Relaxed structures from a DFT study of interstitial O in a stack of amorphous SiO2 between TaN(001) electrodes with 4.0 more O per nm²

They can include metastable forms and reference structures, such as a clean host or a free molecule. Learned potentials proposed many of the starting structures, and made any amorphous part.

A periodic cell (N65O105Si47Ta65, net moment 1 μB), relaxed in r2SCAN:
282
Lattice="11.2093 0 0 0 11.2093 0 0.1542 0.5646 28.8184" pbc="T T T"
N 4.259 1.507 -0.003
Ta 3.746 3.671 0.024
N 9.354 9.228 0.034
N 6.846 11.086 0.007
N 8.576 2.308 0.099
Ta 10.747 2.898 0.053
N 1.671 3.163 0.084
N 5.947 4.123 0.114
N 3.319 5.903 0.138
N 7.667 6.751 0.134
Ta 9.861 7.163 0.082
N 0.82 7.552 0.094
Ta 7.125 8.888 0.146
N 11.166 0.697 0.152
Ta 2.158 0.939 0.243
N 10.248 4.997 0.175
Ta 9.042 0.114 0.295
N 8.156 4.634 1.66
N 6.384 1.965 2.128
N 1.088 5.262 2.095
Ta 5.152 8.534 2.05
Ta 2.599 10.196 2.085
Ta 4.128 1.654 2.222
N 10.78 2.82 2.243
N 4.003 3.856 2.155
N 5.485 6.316 2.182
N 2.993 8.039 2.227
Ta 9.469 9.461 2.219
N 0.462 9.643 2.239
Ta 6.785 10.898 2.207
Ta 11.021 0.555 2.328
Ta 8.525 2.587 2.334
Ta 1.842 3.229 2.266
Ta 6.167 4.186 2.334
Ta 3.204 5.88 2.29
N 9.874 7.227 2.252
Ta 0.911 7.439 2.314
N 7.371 8.769 2.329
N 4.673 10.713 2.339
N 8.828 0.422 2.394
N 1.959 1.063 2.392
Ta 10.145 4.976 2.357
Ta 7.724 6.601 2.359
Ta 6.464 2.167 4.312
Ta 3.768 3.601 4.315
Ta 1.286 5.527 4.317
N 5.003 8.366 4.26
N 4.424 1.473 4.381
Ta 10.567 2.901 4.352
Ta 5.672 6.318 4.358
Ta 9.808 6.992 4.37
N 9.353 9.183 4.416
N 2.522 10.158 4.354
N 6.883 11.159 4.4
N 0.04 0.861 4.462
N 1.549 3.345 4.497
Ta 8.143 4.585 4.46
N 3.51 5.795 4.469
N 0.669 7.69 4.472
Ta 0.277 9.862 4.506
Ta 9.093 0.181 4.579
Ta 2.218 1.214 4.612
N 8.548 2.36 4.599
N 5.908 4.211 4.604
N 7.722 6.783 4.648
Ta 2.874 7.929 4.604
Ta 7.136 8.936 4.555
Ta 4.734 10.5 4.554
N 10.347 4.971 4.715
N 6.299 1.933 6.546
Ta 5.223 8.588 6.53
Ta 11.008 0.58 6.621
Ta 4.105 1.585 6.567
N 3.826 3.813 6.584
N 8.095 4.609 6.638
Ta 3.276 6.021 6.643
Ta 0.983 7.503 6.627
Ta 9.456 9.456 6.62
Ta 2.527 10.34 6.577
Ta 6.808 10.933 6.598
N 8.846 0.43 6.683
Ta 1.813 3.217 6.677
N 1.22 5.352 6.733
N 5.538 6.362 6.726
N 9.951 7.2 6.681
N 3.073 8.222 6.732
N 7.405 8.778 6.739
N 0.442 9.658 6.745
N 1.913 1.129 6.817
N 10.722 2.812 6.768
Ta 5.901 4.155 6.848
N 4.661 10.711 6.783
Ta 8.42 2.551 6.854
Ta 7.795 6.654 6.902
Ta 10.315 4.976 6.978
N 4.229 1.603 8.721
Ta 6.482 2.225 8.722
N 5.143 8.543 8.708
N 11.141 0.672 8.801
N 3.387 5.921 8.798
Ta 9.807 7.143 8.845
N 0.846 7.538 8.814
N 9.463 9.266 8.804
N 2.541 10.236 8.788
N 6.764 11.149 8.768
Ta 8.973 11.375 8.841
N 1.765 3.296 8.871
Ta 3.981 3.819 8.894
Ta 8.361 4.571 8.912
Ta 2.916 8.047 8.854
Ta 7.263 8.97 8.93
Ta 0.41 9.799 8.949
Ta 2.116 1.129 9.037
N 8.676 2.395 8.979
Ta 10.775 2.929 9.024
Ta 5.637 6.306 9.006
Ta 4.732 10.632 9.004
N 6.183 4.302 9.069
N 7.708 6.786 9.111
Ta 1.204 5.357 9.177
N 10.36 5.077 9.316
O 3.169 8.301 10.727
O 8.731 11.278 10.698
O 4.135 3.706 10.829
O 7.035 9.02 10.803
O 0.244 9.531 10.831
O 2.372 1.058 10.908
O 11.029 2.427 10.936
O 5.212 6.663 10.864
O 4.508 10.859 10.889
O 1.57 5.38 11.067
O 9.555 7.691 11.378
O 9.046 3.784 11.523
O 6.673 3.128 11.641
Si 4.211 7.595 11.752
Si 3.553 0.532 11.922
Si 5.074 3.187 12.025
O 7.607 5.736 12.02
Si 10.555 8.917 12.021
Si 10.045 2.643 12.179
Si 8.607 11.179 12.292
Si 7.736 4.154 12.426
Si 6.633 9.159 12.369
O 4.496 1.737 12.461
Si 8.529 6.964 12.534
Si 2.103 5.569 12.608
O 5.091 8.702 12.578
O 9.081 1.432 12.736
O 3.244 6.729 12.704
O 9.663 10.04 12.735
O 7.121 10.672 12.774
O 5.3 4.252 13.229
O 7.566 8.091 13.15
O 0.219 8.248 13.181
O 2.867 10.96 13.159
O 2.808 4.33 13.372
O 10.61 3.206 13.586
O 0.859 5.823 13.573
O 9.544 6.458 13.662
O 8.161 3.971 13.978
Si 11.048 6.929 14.073
Si 4.118 4.501 14.322
O 0.675 0.468 14.713
Si 2.22 11.072 14.665
Si 9.523 3.437 14.795
O 4.513 5.831 15.149
O 4.078 3.272 15.343
O 3.283 0.653 15.583
O 9.058 2.104 15.585
O 11.088 7.142 15.642
O 1.737 9.77 15.555
O 6.523 2.395 15.857
O 10.187 4.392 15.912
O 10.268 9.576 15.879
Si 0.319 10.601 15.961
Si 5.175 2.999 16.503
Si 7.839 1.769 16.574
Si 10.254 8.127 16.627
Si 4.924 5.882 16.744
O 7.715 11.371 16.693
O 8.733 7.585 16.794
O 5.203 10.627 16.856
O 6.104 6.96 16.97
Si 3.952 0.443 17.05
O 5.496 4.424 17.196
O 11.153 2.451 17.432
Si 10.915 4.01 17.354
O 0.217 11.3 17.373
O 4.55 1.9 17.485
O 1.109 4.862 17.464
O 3.537 6.151 17.514
Si 7.383 7.649 17.698
Si 6.606 10.664 17.654
O 11.091 8.187 17.995
O 7.06 9.186 17.996
O 7.887 2.36 18.107
O 3.128 10.869 18.207
Si 2.344 5.439 18.357
Si 0.52 1.246 18.542
O 2.083 1.845 18.516
O 9.881 4.486 18.527
O 6.488 11.562 19.003
O 7.659 6.976 19.121
O 3.046 4.215 19.18
O 1.748 6.642 19.263
Si 0.4 7.534 19.391
Si 7.356 1.652 19.478
Si 2.787 2.684 19.696
O 0.887 11.18 19.652
O 10.916 2.037 19.814
O 10.438 6.566 19.887
Si 9.891 5.07 20.027
O 4.068 1.82 20.177
O 8.594 1.118 20.361
O 6.434 2.617 20.437
O 0.593 8.682 20.477
O 8.414 5.223 20.74
Si 7.903 6.761 20.698
Si 0.608 10.243 20.872
O 1.857 2.841 21.023
Si 0.244 2.802 21.102
O 10.834 4.289 21.062
O 7.837 10.003 21.166
Si 5.2 1.953 21.3
O 6.623 7.517 21.489
Si 8.881 11.212 21.484
O 8.947 7.699 21.605
O 10.388 10.659 21.588
Si 7.697 8.658 22.041
O 1.806 10.331 21.987
O 5.992 0.759 22.103
O 11.068 2.234 22.589
O 4.327 2.506 22.586
O 8.468 0.632 22.947
Si 6.962 0.963 23.399
Si 2.36 10.16 23.469
O 7.588 9.193 23.563
O 3.619 11.199 23.695
Si 3.643 1.632 23.788
O 2.083 1.88 23.947
O 2.879 8.682 23.926
Si 0.541 2.265 24.041
O 6.901 2.452 24.071
O 1.096 10.35 24.463
O 6.387 11.259 24.595
O 0.701 3.746 24.682
O 10.928 1.239 25.029
O 8.512 7.509 25.024
Si 8.349 9.11 24.983
O 9.689 10.008 25.032
O 4.457 2.153 25.105
O 5.715 4.55 25.073
O 3.906 6.542 25.053
Si 5.879 2.94 25.233
O 10.408 5.677 25.197
Si 3.709 8.15 25.198
O 5.12 8.936 25.177
Si 11.059 10.846 25.308
Si 5.892 10.235 25.713
Si 0.22 4.647 25.895
Si 4.8 5.544 25.96
Si 9.323 6.543 25.982
O 7.361 9.6 26.26
O 6.476 2.629 26.747
O 8.378 5.471 26.749
O 3.037 8.44 26.684
O 1.223 5.577 26.822
O 5.057 11.016 26.833
O 3.963 4.543 26.939
O 5.662 6.549 26.921
O 0.218 10.562 26.875
O 10.787 3.599 26.977
O 10.049 7.559 27.014
Ta 8.153 4.861 28.526
Ta 6.519 2.529 28.643
Ta 3.118 8.627 28.579
N 5.224 8.911 28.599
N 2.624 10.663 28.629
Ta 1.366 5.898 28.704
Ta 0.449 10.315 28.735
Ta 5.77 6.899 28.792
Ta 4.846 11.055 28.776

A periodic cell (N65O105Si47Ta65, net moment 1 μB), relaxed in r2SCAN:
282
Lattice="11.2093 0 0 0 11.2093 0 0.1542 0.5646 28.8184" pbc="T T T"
Ta 3.769 3.641 0.038
N 6.87 11.056 0.027
N 8.6 2.285 0.124
Ta 10.763 2.869 0.069
N 1.69 3.144 0.104
N 5.971 4.093 0.131
N 3.336 5.869 0.15
Ta 9.874 7.146 0.093
N 0.836 7.525 0.105
N 9.359 9.203 0.067
N 11.188 0.67 0.173
Ta 2.191 0.917 0.248
N 10.263 4.975 0.183
N 7.675 6.731 0.155
Ta 7.133 8.86 0.189
Ta 9.062 0.089 0.318
N 8.171 4.619 1.677
N 6.401 1.949 2.149
N 1.103 5.244 2.107
Ta 5.144 8.513 2.051
Ta 2.612 10.186 2.092
Ta 4.142 1.622 2.218
N 4.022 3.825 2.172
N 5.496 6.298 2.202
N 2.998 8.017 2.231
Ta 9.483 9.446 2.245
N 0.478 9.625 2.246
Ta 6.801 10.887 2.232
Ta 11.034 0.54 2.346
N 10.795 2.804 2.258
Ta 1.856 3.212 2.283
Ta 3.221 5.851 2.303
N 9.886 7.21 2.263
Ta 0.924 7.419 2.327
N 7.372 8.755 2.344
N 4.689 10.69 2.345
N 8.845 0.407 2.42
N 1.97 1.051 2.405
Ta 8.544 2.571 2.354
Ta 6.184 4.17 2.351
Ta 10.16 4.961 2.369
Ta 7.734 6.584 2.38
Ta 6.475 2.16 4.33
Ta 3.77 3.59 4.331
Ta 1.293 5.52 4.331
N 5.006 8.367 4.268
N 4.43 1.468 4.383
Ta 10.576 2.893 4.368
Ta 5.675 6.319 4.384
Ta 9.811 6.983 4.379
N 9.36 9.174 4.44
N 2.53 10.149 4.366
N 6.893 11.152 4.421
N 0.048 0.852 4.479
N 1.553 3.336 4.514
Ta 8.15 4.577 4.478
N 3.515 5.787 4.483
N 0.675 7.681 4.486
Ta 0.283 9.854 4.507
Ta 9.102 0.175 4.607
Ta 2.224 1.207 4.626
N 8.558 2.351 4.616
N 5.911 4.207 4.615
Ta 2.88 7.921 4.615
Ta 7.141 8.926 4.568
Ta 4.741 10.498 4.568
N 10.353 4.964 4.729
N 7.729 6.774 4.668
Ta 5.226 8.585 6.544
Ta 11.005 0.584 6.636
Ta 4.104 1.582 6.575
N 6.294 1.924 6.558
N 3.83 3.815 6.597
Ta 0.983 7.508 6.641
Ta 9.459 9.456 6.64
Ta 2.526 10.352 6.589
Ta 6.794 10.929 6.614
N 8.837 0.422 6.71
Ta 1.813 3.224 6.693
N 8.104 4.61 6.657
N 1.222 5.357 6.744
Ta 3.276 6.023 6.657
N 5.538 6.36 6.746
N 9.949 7.196 6.702
N 3.071 8.229 6.737
N 1.911 1.14 6.835
N 10.716 2.813 6.775
N 7.408 8.781 6.757
N 0.443 9.664 6.757
N 4.653 10.706 6.802
Ta 8.41 2.548 6.86
Ta 5.909 4.151 6.86
Ta 7.787 6.655 6.927
Ta 10.322 4.974 6.991
N 4.225 1.606 8.737
Ta 6.47 2.225 8.727
N 5.142 8.551 8.722
N 11.141 0.687 8.818
N 3.38 5.926 8.817
N 0.841 7.558 8.827
N 9.457 9.274 8.834
N 2.525 10.242 8.801
N 6.755 11.145 8.777
Ta 8.981 0.174 8.858
N 1.755 3.306 8.891
Ta 3.967 3.828 8.904
Ta 8.353 4.585 8.928
Ta 9.806 7.155 8.855
Ta 2.92 8.048 8.856
N 8.664 2.407 8.98
Ta 10.77 2.941 9.029
Ta 5.633 6.317 9.029
Ta 7.259 8.965 8.954
Ta 0.389 9.813 8.982
Ta 4.712 10.645 9.037
Ta 2.121 1.136 9.059
N 6.172 4.307 9.082
N 7.708 6.793 9.147
Ta 1.186 5.37 9.19
N 10.346 5.09 9.322
O 3.165 8.329 10.725
O 8.718 11.32 10.714
O 4.11 3.727 10.835
O 7.02 9.042 10.826
O 2.365 1.082 10.932
O 10.981 2.45 10.947
O 5.201 6.678 10.883
O 0.232 9.585 10.868
O 4.492 10.886 10.918
O 1.495 5.427 11.088
O 9.02 3.866 11.516
O 9.557 7.777 11.472
O 6.652 3.237 11.688
Si 4.193 7.618 11.76
Si 3.545 0.572 11.958
Si 5.048 3.247 12.048
O 7.623 5.849 12.083
Si 10.546 9.016 12.089
Si 9.997 2.702 12.181
Si 8.563 11.252 12.308
Si 7.729 4.26 12.438
Si 6.599 9.215 12.385
O 4.5 1.78 12.471
Si 2.026 5.639 12.625
Si 8.53 7.076 12.63
O 5.063 8.732 12.585
O 9.001 1.52 12.747
O 3.201 6.764 12.69
O 9.637 10.145 12.78
O 7.07 10.741 12.762
O 5.207 4.33 13.237
O 7.536 8.194 13.213
O 2.859 11.022 13.21
O 0.211 8.402 13.28
O 2.699 4.375 13.375
O 10.584 3.266 13.578
O 0.821 5.967 13.617
O 9.53 6.626 13.794
O 8.16 4.084 13.987
Si 11.047 7.083 14.18
Si 4.013 4.578 14.311
Si 2.241 11.171 14.732
O 0.667 0.498 14.775
Si 9.536 3.608 14.794
O 4.365 5.955 15.074
O 4.025 3.392 15.372
O 3.309 0.803 15.594
O 9.09 2.376 15.748
O 11.16 7.336 15.747
O 1.818 9.909 15.722
O 10.262 4.697 15.754
O 6.526 2.643 15.891
Si 0.411 10.751 16.137
O 10.377 9.722 16.263
Si 5.144 3.193 16.524
Si 7.805 1.988 16.642
O 0.596 2.935 16.565
Si 4.912 6.111 16.611
O 6.117 7.181 16.635
O 7.628 0.379 16.703
O 8.727 7.729 16.678
Si 10.273 8.196 16.808
O 5.096 10.778 16.996
Si 3.876 0.64 17.123
Si 11.187 4.345 17.088
O 5.441 4.663 17.142
O 1.214 5.346 17.407
O 0.365 0.439 17.453
O 4.557 2.087 17.52
O 3.644 6.551 17.486
Si 7.336 7.803 17.5
Si 6.553 10.819 17.666
O 7.058 9.326 17.906
O 7.826 2.532 18.19
O 2.85 11.359 18.225
O 10.13 4.346 18.324
Si 2.469 5.838 18.331
O 10.806 7.946 18.311
O 1.878 2.332 18.542
Si 1.323 0.67 18.774
O 7.486 6.962 18.854
O 6.468 0.46 19.051
O 3.135 4.575 19.112
O 1.91 6.995 19.294
Si 7.333 1.753 19.535
O 1.093 10.367 19.509
Si 0.374 7.369 19.639
Si 2.706 3.116 19.676
Si 9.927 4.753 19.887
O 0.403 1.309 20.11
O 10.899 5.999 20.134
O 3.934 2.168 20.21
O 8.639 1.173 20.309
O 8.416 5.181 20.361
Si 7.871 6.702 20.386
O 6.394 2.694 20.505
O 10.299 3.524 20.836
O 0.375 8.367 20.888
Si 0.566 9.968 20.95
O 1.741 3.384 20.973
O 7.807 9.998 21.007
Si 0.349 2.554 21.102
O 8.99 7.687 21.113
Si 5.1 2.063 21.317
O 6.69 7.415 21.347
Si 8.864 11.19 21.373
O 10.348 10.585 21.495
Si 7.787 8.588 21.792
O 5.903 0.806 22.034
O 1.739 10.248 22.056
O 0.144 2.063 22.643
O 4.242 2.493 22.672
O 8.421 0.577 22.839
Si 6.922 0.917 23.306
O 7.786 9.051 23.345
Si 2.369 10.098 23.509
O 3.612 11.159 23.667
Si 3.677 1.574 23.902
O 2.891 8.618 23.944
O 6.941 2.369 24.068
Si 0.626 2.202 24.152
O 2.171 1.849 24.328
O 6.346 11.123 24.427
O 1.176 10.337 24.567
O 0.667 3.734 24.67
Si 8.418 9.039 24.83
O 9.766 9.925 24.926
O 8.537 7.44 24.977
O 10.923 1.195 25.08
O 5.755 4.482 25.089
O 3.926 6.469 25.061
O 4.58 2.035 25.175
O 10.431 5.665 25.23
Si 3.732 8.078 25.206
O 5.148 8.848 25.164
Si 5.965 2.876 25.26
Si 11.075 10.799 25.328
Si 5.943 10.161 25.633
Si 0.236 4.623 25.91
Si 4.831 5.479 25.968
Si 9.326 6.522 25.992
O 7.437 9.565 26.083
O 3.069 8.386 26.693
O 6.578 2.6 26.77
O 8.388 5.449 26.766
O 1.249 5.547 26.834
O 5.168 10.943 26.804
O 3.991 4.485 26.949
O 5.68 6.496 26.931
O 0.169 10.508 26.906
O 10.814 3.569 26.993
O 10.028 7.555 27.025
Ta 8.182 4.835 28.544
Ta 3.147 8.6 28.587
N 5.255 8.87 28.593
N 2.646 10.636 28.632
Ta 6.539 2.501 28.672
Ta 1.381 5.876 28.714
Ta 4.89 11.013 28.745
N 4.443 2.032 28.805
Ta 5.783 6.861 28.8
Ta 0.456 10.283 28.756

A periodic cell (N65O105Si47Ta65), relaxed in r2SCAN:
282
Lattice="11.2093 0 0 0 11.2093 0 0.1542 0.5646 28.8184" pbc="T T T"
N 0.017 0.753 0.044
Ta 10.779 2.946 0.011
N 1.716 3.255 0.044
Ta 9.891 7.31 0.046
N 0.888 7.613 0.049
N 8.61 2.384 0.053
N 6.006 4.207 0.057
N 10.29 5.084 0.148
N 3.355 5.998 0.092
N 7.714 6.843 0.091
Ta 7.192 8.975 0.093
Ta 9.104 0.232 0.229
Ta 2.203 1.036 0.206
N 8.188 4.721 1.62
Ta 5.203 8.617 2.025
N 6.418 2.039 2.092
N 4.027 3.932 2.077
N 1.138 5.328 2.073
N 5.526 6.39 2.095
Ta 2.621 10.282 2.077
Ta 11.048 0.635 2.238
Ta 4.169 1.727 2.191
N 10.815 2.894 2.175
Ta 1.879 3.291 2.226
Ta 3.246 5.972 2.245
N 9.912 7.296 2.221
N 3.034 8.131 2.228
Ta 9.536 9.522 2.156
Ta 6.797 10.958 2.174
N 8.843 0.484 2.311
Ta 8.557 2.664 2.291
Ta 6.2 4.26 2.275
Ta 10.186 5.051 2.307
Ta 7.76 6.682 2.321
Ta 0.956 7.514 2.286
N 7.426 8.85 2.287
N 0.524 9.737 2.279
N 4.693 10.787 2.312
N 1.987 1.141 2.353
N 5.054 8.395 4.228
Ta 6.475 2.23 4.268
Ta 10.592 3.008 4.268
Ta 3.788 3.677 4.265
Ta 1.307 5.617 4.284
Ta 5.7 6.345 4.294
Ta 9.848 7.077 4.348
N 6.92 11.244 4.345
N 0.037 0.957 4.374
N 4.415 1.518 4.368
N 1.567 3.441 4.432
Ta 8.162 4.663 4.422
N 3.523 5.881 4.433
N 0.709 7.785 4.432
N 9.382 9.243 4.362
N 2.569 10.282 4.352
Ta 9.138 0.225 4.498
N 8.577 2.423 4.548
N 5.933 4.26 4.534
Ta 7.155 9.009 4.512
Ta 0.311 9.946 4.546
Ta 2.207 1.312 4.575
N 7.736 6.867 4.597
Ta 2.932 8.052 4.585
Ta 4.794 10.534 4.55
N 10.368 5.054 4.688
N 6.372 1.967 6.481
N 3.82 3.898 6.533
Ta 5.207 8.551 6.507
Ta 6.935 11.011 6.541
N 9.056 0.495 6.634
Ta 11.23 0.707 6.559
Ta 4.18 1.737 6.561
Ta 1.793 3.238 6.609
N 8.138 4.676 6.596
Ta 3.345 6.068 6.613
N 5.587 6.387 6.559
N 10.023 7.306 6.589
Ta 1.005 7.666 6.591
Ta 9.334 9.478 6.571
Ta 2.494 10.112 6.572
N 2.128 1.036 6.735
N 1.278 5.469 6.686
N 4.689 10.749 6.715
Ta 8.491 2.601 6.815
N 10.774 2.895 6.753
Ta 5.934 4.181 6.784
Ta 7.923 6.745 6.825
N 7.298 8.819 6.761
N 0.316 9.752 6.799
Ta 10.37 5.068 6.934
N 3.139 8.139 6.883
Ta 6.52 2.25 8.648
N 4.316 1.669 8.665
N 5.143 8.55 8.738
N 6.827 11.183 8.727
Ta 8.963 0.243 8.826
N 11.188 0.723 8.764
N 1.786 3.375 8.823
Ta 8.284 4.618 8.812
N 3.459 5.977 8.759
Ta 9.873 7.176 8.77
N 0.91 7.597 8.805
N 9.454 9.336 8.755
N 2.55 10.289 8.775
Ta 2.112 1.309 8.87
Ta 4.078 3.847 8.86
Ta 4.783 10.655 8.868
N 8.706 2.46 8.988
N 6.169 4.388 8.981
N 7.705 6.836 8.972
Ta 7.299 9.012 8.977
Ta 0.463 9.79 8.987
Ta 10.793 2.981 9.091
Ta 1.215 5.395 9.088
Ta 2.925 8.197 9.115
Ta 5.599 6.441 9.248
N 10.312 5.096 9.274
O 2.463 1.334 10.712
O 4.524 10.935 10.746
O 8.787 11.304 10.68
O 4.229 3.786 10.793
O 7.011 9.054 10.82
O 5.393 6.591 10.943
O 0.175 9.523 10.868
O 11.026 2.498 10.999
O 1.547 5.419 10.996
O 3.058 8.432 10.958
O 9.49 7.744 11.516
Si 3.605 0.723 11.688
O 6.777 3.297 11.709
O 9.195 3.951 11.752
Si 5.164 3.278 12.002
Si 10.499 8.961 12.11
O 7.592 5.804 12.216
O 4.65 1.778 12.312
Si 10.088 2.701 12.304
Si 8.591 11.25 12.275
Si 6.58 9.24 12.388
Si 3.571 8.198 12.519
Si 7.83 4.24 12.581
Si 2.027 5.56 12.554
O 5.048 8.861 12.648
O 9.026 1.513 12.7
O 3.234 6.637 12.699
Si 8.478 7.057 12.69
O 7.092 10.764 12.713
O 9.643 10.141 12.784
O 2.691 11.251 12.791
O 7.491 8.206 13.225
O 5.197 4.219 13.302
O 2.655 4.279 13.31
O 0.107 8.312 13.324
O 0.733 5.86 13.455
O 2.74 8.901 13.7
O 10.6 3.058 13.813
O 9.45 6.571 13.865
O 8.174 3.966 14.148
Si 11.003 6.939 14.161
Si 2.551 10.442 14.176
Si 3.935 4.341 14.31
O 1.126 10.626 14.906
Si 9.451 3.278 14.989
O 3.754 10.965 15.112
O 3.79 3.002 15.191
O 4.32 5.594 15.257
O 8.833 1.916 15.621
O 6.221 2.081 15.745
O 11.158 6.973 15.748
O 10.1 4.114 16.216
Si 4.818 2.592 16.372
Si 7.544 1.534 16.509
Si 0.788 10.484 16.523
O 10.903 9.295 16.681
Si 3.719 11.036 16.742
O 7.365 11.136 16.674
Si 4.849 5.548 16.817
O 8.803 7.456 16.91
O 6.159 6.522 17.013
Si 10.415 7.784 16.966
O 0.134 0.581 17.136
O 4.109 1.368 17.166
O 5.179 3.979 17.16
O 2.312 10.349 17.157
O 4.903 10.103 17.285
Si 10.74 3.966 17.741
O 1.036 4.657 17.736
O 3.527 5.957 17.654
Si 7.378 7.384 17.726
Si 6.412 10.378 17.769
O 7.583 2.201 18.006
O 7 8.919 18.016
O 10.744 2.498 18.313
O 10.967 7.341 18.397
Si 2.368 5.211 18.527
Si 0.359 1.073 18.739
O 1.909 1.63 18.777
O 9.746 4.74 18.793
O 6.346 11.368 19.055
O 3.139 3.949 19.204
O 7.574 6.753 19.188
O 0.511 10.617 19.248
Si 7.183 1.511 19.422
O 1.894 6.351 19.57
Si 2.665 2.534 19.842
Si 0.474 7.088 19.828
O 8.529 1.053 20.192
O 11.123 1.317 20.39
O 3.903 1.606 20.355
O 6.283 2.493 20.388
Si 9.783 4.879 20.415
O 0.637 8.442 20.649
O 10.806 6.08 20.723
Si 7.796 6.738 20.774
Si 0.446 10.046 20.753
O 8.312 5.237 21.044
O 1.722 3.009 21.095
O 7.636 10.064 21.145
O 10.283 3.623 21.261
Si 5.099 1.921 21.376
Si 0.211 2.503 21.384
O 8.888 7.803 21.428
Si 8.812 11.18 21.361
O 10.209 10.384 21.471
O 6.569 7.522 21.598
O 1.679 10.405 21.811
Si 7.654 8.713 22.011
O 5.939 0.825 22.255
O 4.251 2.615 22.624
O 8.513 0.713 22.803
O 0.137 1.956 22.905
Si 2.252 10.262 23.306
Si 7.063 1.056 23.407
O 7.662 9.269 23.532
O 3.488 11.331 23.508
O 2.822 8.814 23.845
Si 3.681 1.711 23.873
O 7.068 2.56 24.053
O 0.99 10.493 24.297
Si 0.683 2.268 24.362
O 2.256 2.015 24.528
O 0.686 3.853 24.672
O 6.612 11.351 24.664
O 5.748 4.623 25.02
O 3.973 6.677 24.961
O 8.544 7.588 24.987
O 5.112 9.12 25.024
Si 8.37 9.187 24.979
O 4.695 2.106 25.083
Si 3.727 8.287 25.073
O 9.671 10.132 25.106
Si 6.023 3.027 25.204
O 10.468 5.818 25.162
O 11.027 1.304 25.377
Si 11.098 10.875 25.381
Si 5.945 10.324 25.692
Si 0.256 4.784 25.881
Si 4.842 5.655 25.881
Si 9.364 6.646 25.954
O 7.35 9.589 26.276
O 3.1 8.55 26.599
O 6.598 2.755 26.73
O 8.428 5.559 26.711
O 1.267 5.693 26.807
O 5.091 11.08 26.809
O 10.803 3.734 26.949
O 3.994 4.663 26.872
O 5.703 6.646 26.856
O 0.384 10.42 26.856
O 10.078 7.669 26.983
Ta 8.237 4.938 28.487
Ta 3.154 8.699 28.477
Ta 6.542 2.605 28.626
N 5.266 8.986 28.59
N 2.675 10.725 28.642
Ta 1.396 6.004 28.7
Ta 5.831 6.977 28.735
N 4.453 2.152 28.766
Ta 3.946 4.32 28.764
N 9.509 9.933 28.75
Ta 0.48 10.316 28.755
Ta 4.88 11.117 28.757
N 7.04 11.735 28.799
